Relaxed structures: P42/mnm GeO2(100) on Pna21 CdP2(100)

7 cells of GeO2(100) on 3 of CdP2(100), with [01-1] along [001]; the film is strained by −0.9% and −4.5% in the plane and +3.0% along its normal. The learned potential PET-MAD placed the film on the substrate, for up to three pairs of terminations. DFT then relaxed up to 6 Å on each side of the interface, with the rest of the substrate held and the rest of the film rigid, and the same atoms of each slab alone.

The interface (24 Cd, 56 Ge, 112 O and 48 P atoms), relaxed in r2SCAN+rVV10:
240
Lattice="5.1701 0 0 0 16.2071 0 0 0 51.2" pbc="T T F"
P 4.522 2.498 6.694
P 4.522 7.901 6.694
P 4.522 13.303 6.694
Cd 2.795 0.645 6.98
Cd 2.795 6.047 6.98
Cd 2.795 11.449 6.98
P 3.411 3.843 7.987
P 3.411 9.245 7.987
P 3.411 14.647 7.987
P 0.71 1.497 8.139
P 0.71 6.899 8.139
P 0.71 12.302 8.139
P 1.788 3.017 9.245
P 1.788 8.42 9.245
P 1.788 13.822 9.245
Cd 0.014 4.845 9.585
Cd 0.014 10.248 9.585
Cd 0.014 15.65 9.585
Cd 2.588 2.16 11.479
Cd 2.588 7.562 11.479
Cd 2.588 12.965 11.479
P 4.375 0.318 11.814
P 4.375 5.72 11.814
P 4.375 11.122 11.814
P 3.357 4.176 12.937
P 3.357 9.579 12.937
P 3.357 14.981 12.937
P 0.772 1.226 13.062
P 0.772 6.628 13.062
P 0.772 12.031 13.062
P 1.79 5.085 14.185
P 1.79 10.487 14.185
P 1.79 15.89 14.185
Cd 0.003 3.242 14.52
Cd 0.003 8.645 14.52
Cd 0.003 14.047 14.52
Cd 2.588 0.541 16.438
Cd 2.588 5.944 16.438
Cd 2.588 11.346 16.438
P 4.375 2.384 16.773
P 4.375 7.786 16.773
P 4.375 13.188 16.773
P 3.357 3.927 17.897
P 3.357 9.33 17.897
P 3.357 14.732 17.897
P 0.772 1.475 18.021
P 0.772 6.877 18.021
P 0.772 12.28 18.021
P 1.79 3.019 19.145
P 1.79 8.421 19.145
P 1.79 13.823 19.145
Cd 0.003 4.861 19.48
Cd 0.003 10.264 19.48
Cd 0.003 15.666 19.48
Cd 2.633 2.128 21.365
Cd 2.585 7.601 21.405
Cd 2.535 12.963 21.437
P 4.408 0.295 21.73
P 4.397 5.777 21.687
P 4.291 11.086 21.754
P 3.328 4.225 22.752
P 3.225 9.6 22.927
P 3.329 15.011 22.877
P 0.841 1.18 22.971
P 0.811 6.622 22.985
P 0.706 11.989 23.005
Cd 0.229 3.388 23.987
P 1.982 5.229 24.183
Cd 0.218 14.198 24.164
Cd 0.053 8.695 24.268
P 1.779 10.617 24.272
P 1.963 16.053 24.267
O 2.435 3.381 26.74
O 4.627 8.001 26.705
O 0.111 14.868 26.682
O 3.999 1.103 26.782
O 0.939 5.704 26.768
O 3.326 10.385 26.812
O 1.717 12.702 26.765
Ge 2.707 1.913 27.709
Ge 1.212 4.229 27.737
Ge 4.883 6.537 27.737
Ge 3.443 8.879 27.737
Ge 1.992 11.198 27.676
Ge 4.152 15.803 27.717
Ge 0.452 13.473 27.765
O 2.491 0.163 28.427
O 1.762 9.443 28.412
O 1.035 2.497 28.468
O 4.711 4.8 28.483
O 3.25 7.134 28.463
O 0.3 11.749 28.464
O 3.983 14.073 28.512
O 5.15 0.202 29.156
O 3.66 2.519 29.178
O 2.194 4.848 29.168
O 0.72 7.167 29.156
O 4.414 9.46 29.183
O 2.93 11.788 29.17
O 1.454 14.111 29.169
Ge 0.05 1.88 29.95
Ge 3.74 4.191 29.969
Ge 2.263 6.513 29.962
Ge 0.8 8.836 29.952
Ge 4.484 11.144 29.956
Ge 3.001 13.454 29.975
Ge 1.525 15.775 29.959
O 1.546 1.202 30.782
O 0.067 3.514 30.794
O 3.758 5.833 30.79
O 2.289 8.155 30.778
O 0.816 10.467 30.783
O 4.502 12.773 30.798
O 3.015 15.097 30.794
O 4.132 1.202 31.388
O 2.655 3.519 31.394
O 1.177 5.836 31.388
O 4.876 8.149 31.391
O 3.395 10.464 31.39
O 1.917 12.782 31.395
O 0.435 15.094 31.388
Ge 2.639 1.884 32.227
Ge 1.162 4.2 32.227
Ge 4.855 6.515 32.227
Ge 3.378 8.83 32.227
Ge 1.901 11.146 32.227
Ge 0.424 13.461 32.227
Ge 4.117 15.776 32.227
O 2.645 0.267 33.088
O 1.167 2.582 33.088
O 4.86 4.897 33.088
O 3.383 7.213 33.088
O 1.906 9.528 33.088
O 0.429 11.843 33.088
O 4.122 14.159 33.088
O 0.06 0.268 33.631
O 3.753 2.583 33.631
O 2.276 4.899 33.631
O 0.799 7.214 33.631
O 4.492 9.529 33.631
O 3.015 11.845 33.631
O 1.538 14.16 33.631
Ge 0.054 1.883 34.493
Ge 3.747 4.199 34.493
Ge 2.27 6.514 34.493
Ge 0.792 8.829 34.493
Ge 4.485 11.145 34.493
Ge 3.008 13.46 34.493
Ge 1.531 15.775 34.493
O 1.528 1.187 35.353
O 0.05 3.502 35.353
O 3.743 5.818 35.353
O 2.266 8.133 35.353
O 0.789 10.448 35.353
O 4.482 12.764 35.353
O 3.005 15.079 35.353
O 4.112 1.187 35.897
O 2.634 3.503 35.897
O 1.157 5.818 35.897
O 4.85 8.133 35.897
O 3.373 10.449 35.897
O 1.896 12.764 35.897
O 0.419 15.079 35.897
Ge 2.639 1.884 36.757
Ge 1.162 4.2 36.757
Ge 4.855 6.515 36.757
Ge 3.378 8.83 36.757
Ge 1.901 11.146 36.757
Ge 0.424 13.461 36.757
Ge 4.117 15.776 36.757
O 2.645 0.267 37.619
O 1.167 2.582 37.619
O 4.86 4.897 37.619
O 3.383 7.213 37.619
O 1.906 9.528 37.619
O 0.429 11.843 37.619
O 4.122 14.159 37.619
O 0.06 0.268 38.161
O 3.753 2.583 38.161
O 2.276 4.899 38.161
O 0.799 7.214 38.161
O 4.492 9.529 38.161
O 3.015 11.845 38.161
O 1.538 14.16 38.161
Ge 0.054 1.883 39.023
Ge 3.747 4.199 39.023
Ge 2.27 6.514 39.023
Ge 0.792 8.829 39.023
Ge 4.485 11.145 39.023
Ge 3.008 13.46 39.023
Ge 1.531 15.775 39.023
O 1.542 1.199 39.863
O 0.065 3.514 39.863
O 3.758 5.83 39.863
O 2.281 8.145 39.863
O 0.803 10.46 39.863
O 4.496 12.776 39.863
O 3.019 15.091 39.863
O 4.123 1.198 40.458
O 2.646 3.513 40.458
O 1.169 5.829 40.458
O 4.862 8.144 40.458
O 3.385 10.459 40.458
O 1.907 12.775 40.458
O 0.43 15.09 40.458
Ge 2.634 1.88 41.293
Ge 1.156 4.196 41.293
Ge 4.849 6.511 41.293
Ge 3.372 8.826 41.293
Ge 1.895 11.141 41.293
Ge 0.418 13.457 41.293
Ge 4.111 15.772 41.293
O 2.56 0.21 42.085
O 1.083 2.525 42.085
O 4.776 4.84 42.085
O 3.299 7.155 42.085
O 1.822 9.471 42.085
O 0.345 11.786 42.085
O 4.037 14.101 42.085
O 5.086 0.175 42.784
O 3.609 2.49 42.784
O 2.132 4.805 42.784
O 0.655 7.121 42.784
O 4.348 9.436 42.784
O 2.871 11.751 42.784
O 1.393 14.067 42.784
Ge 0.103 1.913 43.53
Ge 3.796 4.228 43.53
Ge 2.318 6.543 43.53
Ge 0.841 8.859 43.53
Ge 4.534 11.174 43.53
Ge 3.057 13.489 43.53
Ge 1.58 15.805 43.53
O 1.31 1.053 44.519
O 5.003 3.368 44.519
O 3.526 5.684 44.519
O 2.049 7.999 44.519
O 0.572 10.314 44.519
O 4.265 12.629 44.519
O 2.788 14.945 44.519

The strained slab of P42/mnm GeO2(100) alone (56 Ge and 112 O atoms), relaxed in r2SCAN+rVV10:
168
Lattice="5.1701 0 0 0 16.2071 0 0 0 32" pbc="T T F"
O 3.925 1.071 7.123
O 2.445 3.389 7.124
O 0.968 5.708 7.121
O 4.665 8.025 7.115
O 3.191 10.337 7.114
O 1.714 12.648 7.117
O 0.235 14.961 7.121
Ge 2.711 1.928 8.104
Ge 1.231 4.248 8.103
Ge 4.924 6.566 8.101
Ge 3.449 8.878 8.098
Ge 1.975 11.187 8.099
Ge 0.498 13.501 8.101
Ge 4.19 15.817 8.103
O 2.522 0.186 8.844
O 1.043 2.507 8.843
O 4.732 4.825 8.844
O 3.254 7.139 8.845
O 1.779 9.447 8.845
O 0.306 11.76 8.844
O 4 14.076 8.843
O 5.164 0.223 9.547
O 3.686 2.539 9.548
O 2.208 4.856 9.547
O 0.731 7.171 9.545
O 4.425 9.486 9.543
O 2.948 11.8 9.544
O 1.472 14.114 9.545
Ge 0.068 1.895 10.334
Ge 3.76 4.212 10.335
Ge 2.281 6.527 10.335
Ge 0.804 8.842 10.335
Ge 4.498 11.156 10.335
Ge 3.022 13.47 10.334
Ge 1.545 15.786 10.335
O 1.557 1.211 11.173
O 0.079 3.527 11.174
O 3.771 5.844 11.173
O 2.294 8.16 11.174
O 0.818 10.474 11.174
O 4.511 12.788 11.174
O 3.035 15.102 11.174
O 4.149 1.217 11.77
O 2.672 3.532 11.77
O 1.195 5.848 11.771
O 4.888 8.163 11.771
O 3.41 10.478 11.77
O 1.934 12.794 11.771
O 0.456 15.109 11.771
Ge 2.655 1.897 12.603
Ge 1.177 4.212 12.603
Ge 4.87 6.527 12.603
Ge 3.393 8.842 12.603
Ge 1.916 11.158 12.603
Ge 0.439 13.473 12.603
Ge 4.132 15.788 12.603
O 2.66 0.279 13.464
O 1.183 2.594 13.464
O 4.875 4.91 13.464
O 3.398 7.225 13.464
O 1.921 9.54 13.464
O 0.444 11.855 13.464
O 4.137 14.171 13.464
O 0.076 0.28 14.006
O 3.769 2.596 14.006
O 2.291 4.911 14.006
O 0.814 7.226 14.006
O 4.507 9.541 14.006
O 3.03 11.857 14.006
O 1.553 14.172 14.006
Ge 0.069 1.896 14.868
Ge 3.762 4.211 14.868
Ge 2.285 6.526 14.868
Ge 0.808 8.841 14.868
Ge 4.5 11.157 14.868
Ge 3.023 13.472 14.868
Ge 1.546 15.787 14.868
O 1.543 1.199 15.729
O 0.065 3.515 15.729
O 3.758 5.83 15.729
O 2.281 8.145 15.729
O 0.804 10.46 15.729
O 4.497 12.776 15.729
O 3.02 15.091 15.729
O 4.127 1.2 16.272
O 2.65 3.515 16.272
O 1.172 5.83 16.272
O 4.865 8.146 16.272
O 3.388 10.461 16.272
O 1.911 12.776 16.272
O 0.434 15.091 16.272
Ge 2.655 1.897 17.133
Ge 1.177 4.212 17.133
Ge 4.87 6.527 17.133
Ge 3.393 8.842 17.133
Ge 1.916 11.158 17.133
Ge 0.439 13.473 17.133
Ge 4.132 15.788 17.133
O 2.66 0.279 17.994
O 1.183 2.594 17.994
O 4.875 4.91 17.994
O 3.398 7.225 17.994
O 1.921 9.54 17.994
O 0.444 11.855 17.994
O 4.137 14.171 17.994
O 0.076 0.28 18.536
O 3.769 2.596 18.536
O 2.291 4.911 18.536
O 0.814 7.226 18.536
O 4.507 9.541 18.536
O 3.03 11.857 18.536
O 1.553 14.172 18.536
Ge 0.069 1.896 19.399
Ge 3.762 4.211 19.399
Ge 2.285 6.526 19.399
Ge 0.808 8.841 19.399
Ge 4.5 11.157 19.399
Ge 3.023 13.472 19.399
Ge 1.546 15.787 19.399
O 1.557 1.211 20.238
O 0.08 3.527 20.238
O 3.773 5.842 20.238
O 2.296 8.157 20.238
O 0.819 10.473 20.238
O 4.511 12.788 20.238
O 3.034 15.103 20.238
O 4.138 1.21 20.833
O 2.661 3.526 20.833
O 1.184 5.841 20.833
O 4.877 8.156 20.833
O 3.4 10.472 20.833
O 1.923 12.787 20.833
O 0.445 15.102 20.833
Ge 2.649 1.893 21.669
Ge 1.171 4.208 21.669
Ge 4.864 6.523 21.669
Ge 3.387 8.838 21.669
Ge 1.91 11.154 21.669
Ge 0.433 13.469 21.669
Ge 4.126 15.784 21.669
O 2.575 0.222 22.461
O 1.098 2.537 22.461
O 4.791 4.852 22.461
O 3.314 7.168 22.461
O 1.837 9.483 22.461
O 0.36 11.798 22.461
O 4.053 14.114 22.461
O 5.102 0.187 23.16
O 3.624 2.502 23.16
O 2.147 4.818 23.16
O 0.67 7.133 23.16
O 4.363 9.448 23.16
O 2.886 11.763 23.16
O 1.409 14.079 23.16
Ge 0.118 1.925 23.906
Ge 3.811 4.24 23.906
Ge 2.333 6.556 23.906
Ge 0.856 8.871 23.906
Ge 4.549 11.186 23.906
Ge 3.072 13.502 23.906
Ge 1.595 15.817 23.906
O 1.325 1.065 24.894
O 5.018 3.38 24.894
O 3.541 5.696 24.894
O 2.064 8.011 24.894
O 0.587 10.326 24.894
O 4.28 12.642 24.894
O 2.803 14.957 24.894
